Relaxed structures from a DFT study of randomly placed Lu vacancies in Al3Lu (Pm-3m); 5.8 per 100 lattice sites, or 23% of the Lu sites

They can include metastable forms, forms that only their symmetry keeps from distorting, and reference structures, such as a clean host or a free molecule. Many lattices were held, and may come from another functional. Learned potentials proposed many of the starting structures, and made any amorphous part.

A periodic cell (156 Al and 40 Lu atoms), relaxed in PBEsol with the lattice free:
196
Lattice="0.0029 -12.3573 -8.2319 -0.0126 -8.2421 12.354 -16.494 -0.0051 0.0134" pbc="T T T"
Lu -0.025 -12.346 -8.22
Al -14.432 -12.378 -6.19
Al -10.275 -12.328 -6.183
Al -12.34 -10.286 -6.176
Al -0.039 -10.298 -6.178
Al -4.157 -10.241 -6.198
Al -8.203 -10.15 -6.197
Al -2.167 -12.356 -6.11
Al -6.095 -12.317 -6.091
Al -6.192 -10.255 -4.152
Al -14.423 -14.445 -4.117
Al -10.298 -14.435 -4.103
Al -2.129 -14.364 -4.127
Al -6.118 -14.345 -4.097
Lu -16.491 -12.356 -4.122
Lu -12.343 -12.358 -4.114
Lu -8.252 -12.348 -4.116
Al -2.173 -10.363 -4.123
Al -14.426 -10.295 -4.097
Al -10.187 -10.18 -4.138
Lu -12.379 -8.237 -4.105
Lu -4.118 -8.19 -4.11
Lu -0.029 -8.228 -4.128
Al -14.431 -6.186 -4.081
Al -10.145 -6.238 -4.125
Al -6.28 -8.217 -2.176
Al -8.252 -6.213 -2.156
Al -10.183 -4.176 -2.189
Al -6.294 -4.159 -2.18
Al -4.148 -14.356 -2.104
Al -0.013 -14.41 -2.069
Al -6.137 -12.364 -2.119
Al -2.149 -12.361 -2.113
Al -4.144 -10.362 -2.134
Al -0.025 -10.308 -2.061
Al -8.234 -10.237 -2.117
Al -10.27 -8.222 -2.073
Al -2.084 -8.246 -2.061
Al -4.144 -6.165 -2.076
Al -10.22 -16.499 -1.962
Al -6.27 -16.465 -1.983
Al -8.232 -14.476 -1.973
Al -12.343 -14.435 -2.045
Al -14.421 -12.35 -2.035
Al -10.273 -12.349 -2.028
Al -12.354 -10.206 -1.968
Al -14.381 -8.247 -1.96
Al -12.353 -6.282 -1.967
Al -0.01 -6.115 -1.973
Al -14.515 -4.107 -1.984
Al -1.998 -4.108 -2.013
Lu -12.33 -4.109 -0.056
Lu -12.361 -16.476 0.008
Lu -4.127 -16.475 -0.007
Lu -0.043 -16.44 0.021
Al -10.182 -14.516 0.047
Al -14.429 -14.418 0.021
Al -2.113 -14.401 0.033
Lu -12.327 -12.365 0.021
Lu -4.191 -12.385 0.038
Lu -0.024 -12.371 0.026
Al -6.181 -10.31 0.02
Al -2.116 -10.334 0.007
Al -14.365 -10.246 0.024
Al -10.348 -10.212 0.015
Lu -8.208 -8.269 0.013
Lu -0.041 -8.279 0.007
Lu -4.153 -8.24 -0.017
Al -10.358 -6.29 -0.014
Al -14.427 -6.183 0.008
Al -6.213 -6.186 -0.016
Al -2.015 -6.114 0
Lu -8.257 -4.115 0.011
Lu -4.154 -4.119 -0.016
Al -14.511 -2.127 -0.022
Al -10.298 -2.053 -0.047
Al -1.995 -2.121 0.001
Al -6.189 -2.05 -0.009
Al -6.296 -14.544 0.062
Lu -8.213 -12.357 0.052
Al -12.384 -18.648 1.938
Al -16.498 -18.652 1.965
Al -14.433 -16.501 2.044
Al -12.359 -10.222 2.032
Al -14.368 -8.237 1.999
Al -12.375 -6.26 1.98
Al -16.489 -6.112 1.982
Al -14.474 -4.134 1.975
Al -2.012 -4.113 1.998
Al -12.37 -2.09 2.045
Al -0.008 -2.15 1.974
Al -8.232 -18.37 2.103
Al -10.204 -16.491 2.075
Al -8.233 -14.564 2.112
Al -12.338 -14.426 2.089
Al -0.018 -14.411 2.103
Al -14.404 -12.345 2.084
Al -10.291 -12.338 2.075
Al -0.008 -10.302 2.074
Al -6.243 -8.251 2.146
Al -10.32 -8.242 2.066
Al -2.088 -8.245 2.065
Al -8.256 -6.279 2.129
Al -4.13 -6.184 2.054
Al -10.325 -4.163 2.055
Al -6.189 -4.124 2.074
Al -8.244 -2.043 2.06
Al -4.118 -1.994 2.124
Al -4.156 -18.426 2.16
Al -2.172 -16.462 2.163
Al -6.208 -16.449 2.161
Al -6.109 -12.419 2.227
Al -2.176 -12.386 2.176
Al -4.143 -10.373 2.157
Al -8.254 -10.22 2.159
Al -4.165 -14.46 2.254
Al -14.437 -18.589 4.1
Al -2.169 -18.478 4.116
Al -10.187 -18.412 4.11
Lu -16.48 -16.532 4.114
Lu -12.387 -16.499 4.115
Al -10.191 -14.539 4.129
Al -6.246 -14.511 4.142
Al -14.416 -14.414 4.137
Al -2.151 -14.427 4.118
Lu -8.31 -12.335 4.115
Al -6.208 -10.328 4.139
Al -2.13 -10.349 4.141
Lu -4.129 -8.216 4.147
Lu -0.006 -8.239 4.1
Al -10.225 -6.294 4.149
Al -14.435 -6.209 4.125
Al -6.279 -6.248 4.128
Al -2.05 -6.179 4.128
Lu -16.477 -4.156 4.143
Lu -12.364 -4.173 4.149
Lu -8.266 -4.13 4.105
Lu -4.135 -4.144 4.139
Al -6.229 -18.367 4.152
Lu -12.313 -12.352 4.182
Lu -16.463 -12.317 4.158
Al -14.407 -10.269 4.159
Al -10.23 -10.179 4.162
Lu -12.377 -8.225 4.158
Al -4.191 -14.442 5.979
Al -2.188 -16.455 6.073
Al -6.246 -16.429 6.148
Al -0.018 -14.429 6.147
Al -6.223 -12.432 6.142
Al -2.187 -12.384 6.067
Al -4.148 -10.381 6.104
Al -6.286 -8.263 6.109
Al -14.44 -16.49 6.187
Al -10.172 -16.467 6.192
Al -8.236 -14.486 6.192
Al -12.334 -14.436 6.196
Al -14.415 -12.348 6.225
Al -8.255 -10.303 6.197
Al -10.288 -8.239 6.24
Al -8.249 -6.194 6.204
Al -4.153 -6.184 6.209
Al -14.435 -4.155 6.211
Al -2.075 -4.123 6.18
Al -10.167 -12.386 6.329
Al -16.492 -10.198 6.299
Al -12.385 -10.186 6.335
Al -14.451 -8.248 6.318
Al -2.013 -8.249 6.261
Al -16.484 -6.287 6.293
Al -12.379 -6.305 6.329
Al -6.362 -14.442 8.181
Al -2.099 -14.41 8.205
Lu -4.157 -12.379 8.201
Lu -0.029 -12.399 8.21
Al -6.271 -10.39 8.214
Al -2.024 -10.254 8.219
Lu -12.36 -12.396 8.252
Al -10.298 -10.287 8.255
Al -14.461 -10.219 8.262
Lu -8.197 -8.223 8.275
Lu -4.176 -8.235 8.255
Al -14.446 -6.286 8.252
Al -2.036 -6.24 8.253
Al -10.248 -6.15 8.285
Al -6.297 -6.045 8.286
Al -8.254 -10.356 10.219
Al -12.416 -10.187 10.158
Al -14.468 -8.263 10.189
Al -10.367 -8.221 10.191
Al -2.013 -8.241 10.224
Al -16.49 -10.281 10.275
Al -4.134 -10.312 10.271
Al -6.201 -8.206 10.314
Lu -12.342 -8.231 12.341
Lu -8.251 -8.234 12.347
Lu -4.16 -8.239 12.329

A periodic cell (156 Al and 40 Lu atoms), relaxed in PBEsol with the lattice free:
196
Lattice="-12.3561 -8.2238 -4.1318 -8.2377 4.1173 12.3852 -4.1242 12.3407 -8.2565" pbc="T T T"
Al -14.367 4.134 -10.413
Al -12.384 6.088 -10.404
Al -14.42 2.05 -8.256
Lu -16.464 4.107 -8.254
Al -14.531 6.295 -8.302
Lu -12.341 8.195 -8.256
Lu -8.226 8.183 -8.256
Al -6.182 10.257 -8.275
Lu -12.42 4.15 -8.237
Al -10.198 6.038 -8.204
Al -16.478 6.262 -6.259
Al -10.279 0.02 -6.198
Al -12.362 2.078 -6.21
Al -8.225 2.222 -6.198
Al -18.527 4.11 -6.192
Al -14.44 4.137 -6.183
Al -10.222 4.119 -6.19
Al -8.222 5.984 -6.184
Al -6.188 8.143 -6.194
Al -14.462 8.255 -6.211
Al -8.245 10.258 -6.189
Al -4.117 10.282 -6.2
Al -6.161 12.365 -6.187
Al -12.371 -2.129 -6.109
Al -14.512 -0.035 -6.114
Al -16.487 1.989 -6.131
Al -12.344 6.251 -6.095
Al -10.353 8.195 -6.105
Lu -12.327 0.045 -4.175
Al -10.194 2.17 -4.158
Al -10.243 6.104 -4.168
Lu -4.128 8.195 -4.159
Al -14.382 -2.062 -4.098
Al -10.409 -2.141 -4.103
Lu -8.257 -0.018 -4.119
Al -18.482 1.99 -4.138
Al -14.501 1.96 -4.129
Al -6.202 2.232 -4.144
Lu -16.476 4.144 -4.121
Lu -12.396 4.082 -4.136
Al -6.176 5.971 -4.141
Al -2.169 6.045 -4.136
Al -18.551 6.192 -4.122
Al -14.356 6.26 -4.138
Lu -16.5 8.221 -4.085
Lu -8.204 8.212 -4.126
Al -10.376 10.215 -4.148
Al -6.173 10.265 -4.114
Lu -8.228 12.35 -4.129
Al -16.446 -1.947 -2.163
Al -8.229 2.158 -2.16
Al -4.154 2.192 -2.162
Al -8.2 6.061 -2.177
Al -12.344 6.226 -2.182
Al -10.366 8.218 -2.181
Al -14.328 8.262 -2.176
Al -12.346 -6.066 -2.072
Al -18.476 0.008 -2.149
Al -14.365 -0.014 -2.055
Al -6.19 0.025 -2.079
Al -16.468 1.979 -2.124
Al -18.545 4.111 -2.056
Al -14.417 4.09 -2.068
Al -10.252 4.102 -2.147
Al -6.184 4.117 -2.137
Al -4.151 6.106 -2.089
Al -12.356 10.305 -2.11
Al -8.262 10.274 -2.065
Al -16.462 10.375 -2.146
Al -14.255 -4.062 -2.04
Al -10.443 -4.094 -2.041
Al -12.355 -2.069 -2.03
Al -8.272 -2.069 -2.035
Al -10.416 -0.015 -1.97
Al -12.358 1.984 -2.001
Al -2.068 4.123 -2.032
Al -20.62 6.239 -2
Al -16.479 6.186 -2.047
Al -6.097 8.199 -2.002
Al -18.608 8.251 -1.986
Al -10.389 12.357 -2.014
Al -14.304 -6.055 -0.03
Lu -16.472 -4.081 -0.002
Al -10.469 -2.077 0.004
Al -6.187 -2.081 0.016
Al -14.229 -2.035 -0.019
Lu -16.466 -0.008 0.001
Lu -8.246 -0.003 -0.012
Lu -4.109 0.031 -0.01
Lu -0.028 -0.013 -0.012
Al -14.312 1.957 0.021
Al -10.413 1.966 0.013
Al -18.517 2.066 -0.017
Al -6.192 2.084 -0.019
Al -1.952 2.19 0.043
Lu -20.618 4.083 0.003
Lu -16.446 4.131 0.021
Lu -8.279 4.118 0.022
Lu -4.113 4.113 0.043
Lu -12.371 4.152 -0.022
Al -22.593 6.239 -0.019
Al -14.412 6.202 -0.011
Al -10.307 6.173 -0.04
Al -6.101 6.23 -0.01
Al -18.597 6.26 0.018
Lu -12.354 8.21 -0.049
Lu -8.264 8.209 -0.038
Lu -16.434 8.263 -0.044
Al -18.597 10.199 0.001
Al -14.292 10.374 -0.014
Al -10.415 10.357 -0.02
Lu -8.249 12.338 -0.008
Al -10.369 14.354 0.011
Al -14.296 -4.069 1.969
Al -12.347 -2.037 2.016
Al -14.254 -0.009 2.031
Al -10.464 -0.03 2.025
Al -20.592 6.259 2.007
Al -8.261 10.276 2.035
Al -14.322 12.316 2.001
Al -10.395 12.352 2.001
Al -12.353 14.335 1.995
Al -8.26 -2.163 2.143
Al -16.423 -2.035 2.055
Al -18.522 0.006 2.065
Al -6.188 -0.019 2.064
Al -16.43 2.05 2.067
Al -12.361 1.986 2.055
Al -8.286 2.043 2.051
Al -20.601 2.051 2.072
Al -4.094 2.085 2.078
Al -22.662 4.096 2.063
Al -14.383 4.119 2.083
Al -10.354 4.114 2.067
Al -6.179 4.14 2.055
Al -18.536 4.174 2.071
Al -8.254 6.197 2.054
Al -18.538 8.225 2.062
Al -14.398 8.239 2.13
Al -10.378 8.232 2.101
Al -12.382 10.242 2.092
Al -18.532 12.296 2.082
Al -16.458 6.307 2.152
Al -12.386 6.27 2.154
Al -16.427 10.146 2.169
Lu -16.445 -4.071 4.114
Al -10.346 -2.015 4.069
Al -14.288 -1.944 4.11
Lu -20.565 0.009 4.141
Lu -16.468 -0.006 4.129
Lu -8.248 0.012 4.077
Al -10.418 1.947 4.099
Al -14.303 1.97 4.104
Al -18.529 2.074 4.14
Al -6.193 2.061 4.14
Lu -20.608 4.114 4.143
Lu -16.452 4.127 4.129
Lu -8.276 4.12 4.119
Al -6.176 6.184 4.111
Al -18.455 6.299 4.134
Lu -8.233 8.248 4.113
Al -18.523 -2.054 4.161
Lu -12.368 4.144 4.166
Al -10.411 6.284 4.159
Al -14.419 6.363 4.157
Al -14.403 10.083 4.153
Al -10.428 10.175 4.153
Lu -12.373 12.326 4.16
Al -14.342 -0.006 6.141
Al -12.35 1.99 6.15
Al -10.286 0.008 6.171
Al -16.458 2.057 6.194
Al -4.127 2.071 6.196
Al -10.323 4.111 6.199
Al -6.189 4.112 6.207
Al -14.42 4.176 6.203
Al -8.266 6.194 6.192
Al -12.4 6.362 6.203
Al -14.444 8.218 6.196
Al -10.381 8.229 6.201
Al -12.39 10.08 6.196
Al -18.478 -4.113 6.263
Al -16.471 -2.108 6.286
Al -20.595 -1.969 6.279
Al -18.585 0.002 6.289
Al -8.252 1.988 6.252
Al -10.405 6.304 8.237
Al -18.561 -2.022 8.291
Lu -16.458 0.028 8.285
Lu -12.353 -0.049 8.292
Al -10.235 1.98 8.258
Al -14.397 2.06 8.261
Lu -12.363 4.143 8.254
Lu -8.266 4.154 8.256
Al -12.34 2.048 10.314
Al -10.297 4.151 10.306

A periodic cell (156 Al and 40 Lu atoms), relaxed in PBEsol with the lattice free:
196
Lattice="-4.1226 12.3956 0.0013 -0.0026 -0.0027 -16.4463 -16.4428 -4.116 -0.0033" pbc="T T T"
Lu -4.121 0.018 -16.41
Al -10.354 2.045 -16.406
Al -6.273 2.163 -16.43
Lu -12.379 4.174 -16.428
Lu -4.082 4.151 -16.443
Al -10.214 6.137 -16.417
Al -6.265 6.129 -16.417
Lu -4.115 8.253 -16.436
Al -6.158 10.345 -16.443
Al -14.543 4.132 -14.551
Al -14.285 -0.008 -14.451
Al -18.363 4.142 -14.515
Al -16.459 6.198 -14.483
Al -18.329 8.291 -14.54
Al -14.576 8.281 -14.536
Al -12.356 -1.992 -14.395
Al -8.291 -2.048 -14.412
Al -10.456 0.014 -14.433
Al -6.208 0.023 -14.398
Al -2.027 0.017 -14.38
Al -16.398 2.004 -14.409
Al -12.367 1.96 -14.416
Al -4.12 2.101 -14.396
Al -8.279 2.181 -14.42
Al -10.158 4.142 -14.394
Al -1.953 4.126 -14.35
Al -6.323 4.157 -14.389
Al -12.343 6.211 -14.412
Al -4.11 6.183 -14.395
Al -4.08 10.327 -14.414
Al -16.364 -1.938 -14.326
Al -8.241 6.175 -14.35
Al -10.205 8.254 -14.313
Al -6.273 8.251 -14.304
Al -8.23 10.269 -14.313
Al -14.347 -1.874 -12.373
Al -10.409 -1.949 -12.378
Lu -8.245 -0.008 -12.369
Lu -4.128 0.048 -12.35
Al -14.371 1.873 -12.394
Al -18.403 1.983 -12.355
Al -10.315 2.07 -12.429
Al -6.293 2.177 -12.381
Lu -12.398 4.141 -12.402
Lu -4.108 4.136 -12.353
Al -18.475 6.197 -12.374
Al -14.42 6.202 -12.375
Al -10.18 6.177 -12.371
Al -6.298 6.183 -12.359
Lu -4.078 8.243 -12.374
Lu -20.494 8.283 -12.384
Lu -12.408 8.278 -12.394
Al -1.958 2.141 -12.347
Lu -16.424 4.116 -12.336
Lu -16.462 8.264 -12.308
Al -10.252 10.28 -12.347
Al -6.217 10.28 -12.347
Al -16.406 -1.964 -10.36
Al -12.364 -1.95 -10.367
Al -14.388 0.009 -10.366
Al -10.363 0.025 -10.382
Al -16.408 1.949 -10.366
Al -12.362 1.996 -10.406
Al -8.259 2.134 -10.381
Al -10.214 4.158 -10.426
Al -6.278 4.161 -10.381
Al -8.247 6.208 -10.401
Al -10.213 8.245 -10.396
Al -6.263 8.245 -10.392
Al -8.233 10.264 -10.368
Al -8.231 -2.058 -10.307
Al -6.194 0.009 -10.306
Al -2.028 0.014 -10.313
Al -4.116 2.092 -10.298
Al -18.495 4.11 -10.293
Al -14.382 4.105 -10.305
Al -1.985 4.122 -10.327
Al -16.444 6.189 -10.28
Al -12.327 6.205 -10.321
Al -4.127 6.189 -10.308
Al -18.513 8.294 -10.296
Al -14.402 8.283 -10.295
Al -4.126 10.32 -10.3
Lu -4.113 0.009 -8.264
Lu -16.46 8.284 -8.27
Al -14.359 -2.039 -8.214
Al -10.315 -2.045 -8.222
Lu -16.418 -0.004 -8.156
Lu -12.332 0.037 -8.222
Lu -8.259 0.001 -8.225
Al -18.48 2.06 -8.21
Al -14.382 2.056 -8.196
Al -10.306 2.074 -8.242
Al -6.186 2.066 -8.226
Al -2.041 2.064 -8.218
Lu -16.423 4.1 -8.244
Lu -12.353 4.137 -8.241
Lu -8.255 4.118 -8.206
Lu -4.121 4.138 -8.227
Al -18.477 6.196 -8.21
Al -14.415 6.2 -8.212
Al -10.288 6.212 -8.249
Al -6.198 6.203 -8.238
Lu -20.527 8.277 -8.21
Lu -12.367 8.283 -8.21
Lu -8.238 8.282 -8.213
Lu -4.114 8.256 -8.222
Al -10.292 10.343 -8.227
Al -6.178 10.333 -8.233
Al -8.241 6.204 -6.166
Al -10.309 8.288 -6.152
Al -6.17 8.282 -6.156
Al -16.406 -2.075 -6.127
Al -12.322 -2.064 -6.107
Al -8.263 -2.045 -6.127
Al -10.405 -0.01 -6.051
Al -6.131 0.004 -6.094
Al -2.093 -0.002 -6.1
Al -12.354 2.042 -6.076
Al -8.254 2.042 -6.138
Al -4.115 1.992 -6.093
Al -16.422 2.127 -6.061
Al -10.33 4.131 -6.145
Al -6.167 4.119 -6.148
Al -2.044 4.123 -6.133
Al -18.388 4.155 -6.062
Al -16.447 6.199 -6.103
Al -12.386 6.206 -6.144
Al -4.094 6.205 -6.149
Al -4.082 10.332 -6.138
Al -8.238 10.421 -6.094
Al -14.255 -0.013 -6.021
Al -14.492 4.162 -6.037
Al -18.351 8.266 -6.044
Al -14.548 8.27 -6.036
Al -14.173 -2.073 -4.079
Al -10.482 -2.07 -4.074
Lu -16.41 -0.031 -4.083
Lu -8.289 0.012 -4.063
Al -6.129 2.007 -4.081
Al -2.09 1.988 -4.099
Al -18.376 2.171 -4.068
Lu -8.265 4.117 -4.098
Lu -12.362 4.18 -4.058
Lu -4.093 4.153 -4.088
Al -18.301 6.205 -4.08
Al -14.598 6.208 -4.076
Al -10.311 6.204 -4.078
Al -6.175 6.19 -4.084
Lu -20.484 8.269 -4.083
Lu -12.392 8.265 -4.07
Lu -8.236 8.262 -4.098
Lu -4.099 8.28 -4.081
Al -10.269 10.412 -4.096
Al -6.207 10.41 -4.099
Al -10.423 1.985 -4.033
Al -14.374 2.072 -4.025
Al -16.353 -2.081 -2.069
Al -8.318 -2.056 -2.052
Al -14.16 -0.009 -2.064
Al -6.134 0.026 -2.103
Al -2.075 0.001 -2.106
Al -4.126 2.003 -2.11
Al -2.028 4.125 -2.063
Al -8.232 10.437 -2.129
Al -12.324 -2.087 -2.043
Al -10.512 -0.004 -2.017
Al -12.359 2.02 -2.014
Al -16.406 2.157 -2.047
Al -6.24 4.125 -1.972
Al -18.313 4.162 -2.041
Al -14.579 4.154 -2.036
Al -8.238 6.136 -1.968
Al -16.453 6.195 -2.037
Al -12.409 6.214 -2.024
Al -4.089 6.21 -2.035
Al -18.266 8.261 -2.039
Al -14.629 8.266 -2.034
Al -10.309 8.28 -2.044
Al -6.168 8.279 -2.044
Al -4.04 10.337 -2.038
Al -8.259 2.144 -1.94
Al -10.247 4.134 -1.937
Lu -16.41 -0.043 -0.072
Al -14.376 2.043 -0.051
Lu -16.377 -4.093 -0.004
Al -14.159 -2.036 -0.012
Al -10.502 -2.028 -0.001
Lu -8.262 -0.019 -0.012
Al -2.028 2.063 -0.006
Al -18.363 2.155 -0.033
Al -18.332 6.213 -0.026
Al -14.57 6.213 -0.028
Lu -12.378 8.286 -0.005
Lu -8.234 8.311 -0.023
Al -10.307 10.348 -0.007
